Relaxed crystal structures

AlP (Pbca), relaxed in r2SCAN+rVV10:
{"group": "Pbca", "cell": {"a": 7.72, "b": 6.746, "c": 6.548}, "sites": [["Al", "8c", 0.1321, 0.0871, 0.3321], ["P", "8c", 0.1327, 0.4094, 0.1962]]}

ScAl7P8 (P3m1), relaxed in r2SCAN+rVV10:
{"group": "P3m1", "cell": {"a": 7.813, "c": 6.375}, "sites": [["Sc", "1a", 0, 0, 0], ["Al", "3d", 0.5002, 0.4998, 0.005], ["Al", "3d", 0.169, 0.831, 0.5046], ["Al", "1c", "2/3", "1/3", 0.5047], ["P", "1a", 0, 0, 0.4019], ["P", "3d", 0.5007, 0.4993, 0.3785], ["P", "3d", 0.1757, 0.8243, 0.8745], ["P", "1c", "2/3", "1/3", 0.8795]]}

AlP (Pbca), relaxed in r2SCAN+rVV10:
{"group": "Pbca", "cell": {"a": 15.494, "b": 6.71, "c": 6.396}, "sites": [["Al", "8c", 0.0666, 0.087, 0.3326], ["Al", "8c", 0.1883, 0.5856, 0.3314], ["P", "8c", 0.0661, 0.4151, 0.2051], ["P", "8c", 0.1884, 0.9159, 0.2029]]}

GaAl3P4 (P21/c), relaxed in r2SCAN+rVV10:
{"group": "P2_1/c", "cell": {"a": 15.489, "b": 6.695, "c": 6.391, "beta": 90.03}, "sites": [["Al", "4e", 0.0664, 0.0883, 0.3328], ["Ga", "4e", 0.1883, 0.5873, 0.3339], ["Al", "4e", 0.3115, 0.0861, 0.3325], ["Al", "4e", 0.4333, 0.5876, 0.3333], ["P", "4e", 0.0665, 0.4168, 0.2052], ["P", "4e", 0.1882, 0.9168, 0.2047], ["P", "4e", 0.3112, 0.4169, 0.204], ["P", "4e", 0.4339, 0.9162, 0.2059]]}

AlP (Pbam), relaxed in r2SCAN+rVV10:
{"group": "Pbam", "cell": {"a": 6.395, "b": 13.407, "c": 3.875}, "sites": [["Al", "4g", 0.1654, 0.0898, 0], ["P", "4g", 0.7922, 0.0861, 0], ["Al", "4h", 0.6671, 0.1657, 0.5], ["P", "4h", 0.2963, 0.1685, 0.5]]}
